Relaxed structures: P63/mmc Ti3Al(0001) on I4/mmm MoSi2(110)

4 cells of Ti3Al(0001) on 7 of MoSi2(110), with [2-1-10] along [1-13]; the film is strained by +4.2% and +4.0% in the plane and −2.3% along its normal. The learned potential PET-MAD placed the film on the substrate, for up to three pairs of terminations. DFT then relaxed up to 6 Å on each side of the interface, with the rest of the substrate held and the rest of the film rigid, and the same atoms of each slab alone.

The interface (20 Al, 42 Mo, 84 Si and 60 Ti atoms), relaxed in r2SCAN+rVV10:
206
Lattice="-11.2823 3.9146 0 2.2372 -11.7439 0 0 0 35.84" pbc="T T F"
Si 1.13 -11.094 6.651
Mo -1.142 -9.782 6.736
Si -3.417 -8.465 6.654
Si 1.098 -8.465 6.654
Si -5.636 -7.18 6.651
Si -1.121 -7.18 6.651
Mo -7.909 -5.867 6.736
Mo -3.393 -5.867 6.736
Si -5.668 -4.551 6.654
Si -1.153 -4.551 6.654
Si -7.887 -3.265 6.651
Si -3.371 -3.265 6.651
Mo -10.16 -1.953 6.736
Mo -5.644 -1.953 6.736
Mo -1.128 -1.953 6.736
Si -7.919 -0.636 6.654
Si -3.404 -0.636 6.654
Si -10.138 0.65 6.651
Si -5.622 0.65 6.651
Mo -7.895 1.962 6.736
Si -10.17 3.279 6.654
Si -0.027 -10.433 8.88
Si -2.263 -9.139 8.88
Mo -9.044 -7.828 8.922
Mo -4.528 -7.829 8.922
Mo -0.012 -7.829 8.922
Si -6.794 -6.518 8.88
Si -2.278 -6.518 8.88
Si -9.03 -5.224 8.88
Si -4.514 -5.224 8.88
Si 0.002 -5.224 8.88
Mo -6.779 -3.914 8.922
Mo -2.263 -3.914 8.922
Si -9.045 -2.604 8.88
Si -4.529 -2.604 8.88
Si -0.014 -2.604 8.88
Si -6.765 -1.309 8.88
Si -2.249 -1.309 8.88
Mo -9.03 0.001 8.922
Mo -4.514 0.001 8.922
Si -6.78 1.311 8.88
Si -9.016 2.605 8.88
Si 1.12 -11.098 11.146
Mo -1.146 -9.787 11.146
Si -3.412 -8.476 11.146
Si 1.103 -8.476 11.146
Si -5.647 -7.183 11.146
Si -1.131 -7.183 11.146
Mo -7.913 -5.872 11.146
Mo -3.397 -5.872 11.146
Mo 1.119 -5.872 11.146
Si -5.663 -4.561 11.146
Si -1.148 -4.561 11.146
Si -7.898 -3.268 11.146
Si -3.382 -3.268 11.146
Mo -5.648 -1.957 11.146
Mo -1.132 -1.957 11.146
Si -7.914 -0.646 11.146
Si -3.398 -0.646 11.146
Si -10.148 0.646 11.146
Si -5.633 0.646 11.146
Mo -7.899 1.957 11.146
Si -10.165 3.268 11.146
Si -0.038 -10.43 13.405
Si -2.263 -9.145 13.421
Mo -4.523 -7.837 13.392
Mo -0.02 -7.831 13.406
Si -6.793 -6.517 13.383
Si -2.278 -6.523 13.415
Si -9.04 -5.217 13.386
Si -4.506 -5.23 13.41
Si -0.003 -5.227 13.421
Mo -6.777 -3.914 13.393
Mo -2.266 -3.919 13.408
Si -9.048 -2.602 13.415
Si -4.528 -2.611 13.414
Si -0.021 -2.611 13.396
Si -6.762 -1.318 13.417
Si -2.258 -1.314 13.408
Mo -9.033 -0.003 13.393
Mo -4.515 -0.005 13.405
Mo -0.009 -0.001 13.385
Si -6.774 1.299 13.402
Si -9.013 2.593 13.387
Si -5.637 -7.207 15.605
Mo -7.91 -5.858 15.593
Mo -7.897 1.932 15.627
Si -10.173 3.275 15.589
Si 1.096 -11.07 15.65
Mo -1.154 -9.791 15.678
Si -3.403 -8.506 15.702
Si 1.118 -8.466 15.682
Si -1.139 -7.186 15.705
Mo -3.405 -5.903 15.681
Mo 1.115 -5.869 15.66
Si -5.641 -4.573 15.66
Si -1.153 -4.577 15.706
Si -7.894 -3.266 15.678
Si -3.385 -3.275 15.709
Mo -5.64 -1.969 15.669
Mo -1.134 -1.953 15.653
Si -7.921 -0.661 15.679
Si -3.399 -0.656 15.692
Si -10.171 0.64 15.651
Si -5.643 0.623 15.705
Si -6.75 -6.523 17.699
Si -9.103 2.609 17.744
Mo -9.018 -7.748 17.793
Mo -6.713 -3.93 17.842
Mo -4.596 -7.935 17.884
Mo 0.018 -7.822 17.867
Mo -2.268 -3.916 17.892
Si -0.07 -2.471 17.921
Si -6.78 -1.357 17.925
Si -2.204 -1.196 17.922
Mo -4.515 -0.051 17.901
Mo -9.134 0.014 17.857
Si -0.011 -10.402 18.012
Si -2.293 -9.215 17.97
Si -2.271 -6.564 18.031
Si -4.52 -5.353 17.957
Si -0.072 -5.25 18.01
Si -8.904 -5.162 17.951
Si -9.012 -2.62 18.001
Si -4.492 -2.639 18.036
Si -6.894 1.194 17.995
Ti -7.302 -6.326 20.103
Ti 0.334 -3.576 20.148
Ti -2.777 -2.362 20.148
Ti 1.24 -9.428 20.198
Ti -1.438 -8.149 20.171
Ti 0.881 -6.285 20.225
Ti -4.807 -4.2 20.196
Ti -5.452 -1.485 20.209
Ti -0.398 -0.581 20.159
Ti -8.092 -0.47 20.163
Ti -5.79 1.752 20.225
Al -8.547 2.43 20.182
Ti -4.145 -7.081 20.254
Al -1.987 -5.209 20.266
Al -7.673 -3.438 20.264
Al -3.231 0.495 20.254
Ti -0.364 -9.623 22.422
Ti -5.957 -7.644 22.426
Al -8.79 -6.673 22.418
Ti -0.894 -6.545 22.422
Ti -6.531 -4.71 22.435
Ti -9.325 -3.74 22.421
Al -9.848 -0.762 22.447
Ti -2.014 -0.728 22.441
Ti -7.613 1.199 22.426
Ti -10.379 2.171 22.379
Al -3.111 -8.529 22.457
Ti -3.65 -5.557 22.466
Ti -1.419 -3.663 22.464
Al -4.272 -2.698 22.47
Ti -7.1 -1.827 22.452
Ti -4.81 0.207 22.473
Ti 1.407 -9.27 24.681
Ti -1.474 -8.264 24.682
Ti -4.234 -7.313 24.681
Ti -7.115 -6.307 24.682
Ti 0.846 -6.265 24.683
Al -1.996 -5.326 24.683
Ti -4.795 -4.308 24.683
Al -7.637 -3.369 24.683
Ti 0.289 -3.398 24.681
Ti -2.593 -2.392 24.682
Ti -5.352 -1.441 24.681
Ti -8.234 -0.435 24.682
Ti -0.272 -0.393 24.683
Al -3.114 0.546 24.683
Ti -5.913 1.564 24.683
Al -8.755 2.503 24.683
Al -3.129 -8.588 26.902
Al -8.77 -6.63 26.902
Al -4.248 -2.716 26.902
Al -9.889 -0.758 26.902
Ti -0.32 -9.597 26.976
Ti -5.961 -7.64 26.976
Ti -0.886 -6.61 26.977
Ti -3.661 -5.651 26.973
Ti -6.527 -4.653 26.977
Ti -9.303 -3.694 26.973
Ti -1.438 -3.726 26.976
Ti -7.08 -1.768 26.976
Ti -2.005 -0.738 26.977
Ti -4.78 0.221 26.973
Ti -7.646 1.219 26.977
Ti -10.421 2.178 26.973
Ti 1.467 -9.335 29.124
Ti -1.564 -8.291 29.131
Ti -4.174 -7.378 29.124
Ti -7.206 -6.334 29.131
Ti 0.867 -6.189 29.125
Ti -4.774 -4.232 29.125
Ti 0.348 -3.464 29.124
Ti -2.683 -2.419 29.131
Ti -5.293 -1.506 29.124
Ti -8.324 -0.462 29.131
Ti -0.252 -0.317 29.125
Ti -5.893 1.64 29.125
Al -1.999 -5.328 29.239
Al -7.641 -3.371 29.239
Al -3.118 0.544 29.239
Al -8.759 2.501 29.239

The strained slab of P63/mmc Ti3Al(0001) alone (20 Al and 60 Ti atoms), relaxed in r2SCAN+rVV10:
80
Lattice="-11.2823 3.9146 0 2.2372 -11.7439 0 0 0 22.4" pbc="T T F"
Al -1.995 -5.377 6.641
Al -7.636 -3.42 6.641
Al -3.113 0.495 6.641
Al -8.754 2.452 6.641
Ti 1.468 -9.384 6.815
Ti -1.57 -8.341 6.811
Ti -4.173 -7.427 6.815
Ti -7.211 -6.384 6.811
Ti 0.876 -6.224 6.813
Ti -4.765 -4.267 6.813
Ti 0.349 -3.512 6.815
Ti -2.688 -2.47 6.811
Ti -5.292 -1.555 6.815
Ti -8.329 -0.512 6.811
Ti -0.243 -0.352 6.813
Ti -5.884 1.605 6.813
Ti -0.323 -9.644 8.889
Ti -5.964 -7.687 8.889
Ti -0.881 -6.664 8.886
Ti -3.663 -5.696 8.889
Ti -6.523 -4.707 8.886
Ti -1.441 -3.772 8.889
Ti -9.304 -3.738 8.889
Ti -7.082 -1.815 8.889
Ti -2 -0.792 8.886
Ti -4.781 0.176 8.889
Ti -7.641 1.165 8.886
Ti -10.422 2.134 8.889
Al -3.13 -8.636 9.008
Al -8.771 -6.679 9.008
Al -4.248 -2.764 9.008
Al -9.889 -0.807 9.008
Ti 1.408 -9.32 11.198
Ti -1.474 -8.314 11.198
Ti -4.234 -7.363 11.198
Ti -7.115 -6.357 11.198
Ti 0.847 -6.315 11.199
Al -1.995 -5.376 11.199
Ti -4.795 -4.358 11.199
Al -7.637 -3.418 11.199
Ti 0.289 -3.448 11.198
Ti -2.592 -2.442 11.198
Ti -5.352 -1.491 11.198
Ti -8.234 -0.485 11.198
Ti -0.272 -0.443 11.199
Al -3.114 0.496 11.199
Ti -5.913 1.514 11.199
Al -8.755 2.454 11.199
Al -3.129 -8.638 13.419
Al -8.77 -6.68 13.419
Al -4.248 -2.766 13.419
Al -9.889 -0.808 13.419
Ti -0.32 -9.647 13.492
Ti -5.961 -7.69 13.492
Ti -0.886 -6.66 13.493
Ti -3.661 -5.701 13.489
Ti -6.527 -4.703 13.493
Ti -1.438 -3.775 13.492
Ti -9.302 -3.744 13.489
Ti -7.079 -1.818 13.492
Ti -2.005 -0.788 13.493
Ti -4.78 0.171 13.489
Ti -7.646 1.169 13.493
Ti -10.421 2.128 13.489
Ti 1.467 -9.385 15.64
Ti -1.564 -8.341 15.647
Ti -4.174 -7.428 15.64
Ti -7.205 -6.384 15.647
Ti 0.867 -6.239 15.642
Ti -4.774 -4.282 15.642
Ti 0.348 -3.514 15.64
Ti -2.683 -2.469 15.647
Ti -5.293 -1.556 15.64
Ti -8.324 -0.512 15.647
Ti -0.252 -0.367 15.642
Ti -5.893 1.59 15.642
Al -1.999 -5.378 15.755
Al -7.64 -3.421 15.755
Al -3.118 0.494 15.755
Al -8.759 2.451 15.755
